Crystal record: Nb6NiAu (Pm-3)

This crystal was modelled from Nb6RuAu (Pm-3; itself a constructed crystal) by replacing Ru by Ni.

The geometry is from r2SCAN (our DFT code, 500 eV cutoff) under symmetry constraints. Values from PBEsol (our DFT code), the machine-learned potential SevenNet-l3i5 and BLYP (VASP) follow a separate relaxation.

Computing times, on virtual CPUs of a shared AMD EPYC server
Method | k-points | One run
r2SCAN (our DFT code) | 7×7×7 | 29 s on 1 CPU
PBEsol (our DFT code) | 7×7×7 | 19 s on 1 CPU
BLYP (VASP) | 7×7×7 | not given
rSCAN (GPAW) | 7×7×7 | not given
SevenNet-l3i5 | n/a | under 1 s on 1 CPU
One run is the wall time to compute the 8-atom cell from scratch, at fixed geometry with those k-points, plus any analysis of its bands, orbitals and charges, which differs between methods.

The properties listed below are for a state with no moment on Ni. The density of states is a broadened average over interpolated bands, and can be 20% or more from the value at the Fermi level itself.

The crystal is cubic (Pm-3). Its primitive cell in extended XYZ format, in Å:
8
Lattice="5.1471 0 0 0 5.1471 0 0 0 5.1471" pbc="T T T"
Nb 1.256 0 2.574
Nb 3.891 0 2.574
Nb 2.574 1.256 0
Nb 2.574 3.891 0
Nb 0 2.574 1.256
Nb 0 2.574 3.891
Ni 0 0 0
Au 2.574 2.574 2.574

At 0 K, PBEsol finds an imaginary vibration in a supercell of 64 atoms, which may only come from too few k-points, though PBEsol in the program GPAW finds no imaginary vibration at the zone centre.

Formation energy (eV/atom): r2SCAN gives −0.086, PBEsol gives −0.092, SevenNet-l3i5 gives −0.047, BLYP gives −0.066
Volume per atom (Å³): r2SCAN gives 17.05, PBEsol gives 16.65, SevenNet-l3i5 gives 17.42, BLYP gives 17.97
Bulk modulus (GPa): PBEsol gives 199, SevenNet-l3i5 gives 190
Density of states at E_F (states/eV per atom): r2SCAN gives 1.28, PBEsol gives 1.30, BLYP gives 1.41
Shear modulus (GPa): PBEsol gives 83, SevenNet-l3i5 gives 47
Debye temperature from elasticity (K): PBEsol gives 374, SevenNet-l3i5 gives 286
Highest phonon at Γ (cm⁻¹): PBEsol gives 261, SevenNet-l3i5 gives 241

It has no band gap in r2SCAN, and the states at the Fermi level are mainly Nb d.